Relaxed surfaces of MoWO6 (P21/m)

Miller indices refer to the conventional cell with roughly a = 7.8 Å, b = 3.7 Å, c = 7.0 Å, beta = 103.8°. A slab's termination, or an adsorbate's site, needn't be the most stable one. Unless it was free, the lattice is the bulk crystal's, which may come from another functional.

A (001) slab (4 Mo, 24 O and 4 W atoms), relaxed in r2SCAN+rVV10:
32
Lattice="3.7005 0 0 0 7.671 0 0 0 27.9689" pbc="T T F"
O 2.775 1.797 7.378
O 2.775 5.612 7.356
Mo 2.775 1.9 9.037
W 2.775 5.726 9.037
O 2.775 3.662 9.298
O 2.775 7.496 9.282
O 0.925 1.669 9.563
O 0.925 5.5 9.572
O 2.775 1.674 11.442
O 2.775 5.519 11.45
O 0.925 3.524 11.711
O 0.925 7.354 11.724
Mo 0.925 1.443 11.968
W 0.925 5.286 11.98
O 0.925 1.57 13.627
O 0.925 5.375 13.665
O 2.775 3.447 14.342
O 2.775 7.314 14.304
Mo 2.775 3.574 16.001
W 2.775 7.403 15.989
O 2.775 5.334 16.245
O 2.775 1.493 16.258
O 0.925 3.343 16.527
O 0.925 7.169 16.519
O 2.775 3.348 18.406
O 2.775 7.188 18.397
O 0.925 1.355 18.671
O 0.925 5.193 18.687
Mo 0.925 3.118 18.932
W 0.925 6.962 18.932
O 0.925 3.22 20.591
O 0.925 7.076 20.613

A (001) slab (6 Mo, 36 O and 6 W atoms), relaxed in r2SCAN+rVV10 with the first 20 atoms held:
48
Lattice="3.7005 0 0 0 7.671 0 0 0 34.8938" pbc="T T F"
O 0.925 1.571 13.638
O 0.925 5.374 13.674
O 2.775 3.447 14.331
O 2.775 7.314 14.295
Mo 2.775 3.578 15.99
W 2.775 7.406 15.98
O 2.775 1.495 16.246
O 2.775 5.337 16.232
O 0.925 3.342 16.515
O 0.925 7.172 16.511
O 2.775 3.348 18.379
O 2.775 7.189 18.383
O 0.925 5.195 18.648
O 0.925 1.353 18.662
Mo 0.925 3.112 18.904
W 0.925 6.955 18.914
O 0.925 3.243 20.563
O 0.925 7.046 20.599
O 2.775 1.316 21.22
O 2.775 5.119 21.255
O 2.775 1.79 7.391
O 2.775 5.614 7.366
Mo 2.775 1.898 9.05
W 2.775 5.725 9.046
O 2.775 3.661 9.306
O 2.775 7.493 9.298
O 0.925 1.668 9.577
O 0.925 5.498 9.582
O 2.775 1.673 11.454
O 2.775 5.517 11.46
O 0.925 3.523 11.72
O 0.925 7.352 11.736
Mo 0.925 1.441 11.979
W 0.925 5.284 11.989
W 2.775 1.406 22.905
Mo 2.775 5.248 22.914
O 2.775 3.167 23.173
O 2.775 7.009 23.158
O 0.925 1.172 23.434
O 0.925 5.017 23.44
O 2.775 1.192 25.312
O 2.775 5.022 25.317
O 0.925 3.029 25.587
O 0.925 6.867 25.596
W 0.925 0.964 25.847
Mo 0.925 4.791 25.844
O 0.925 1.075 27.528
O 0.925 4.899 27.502
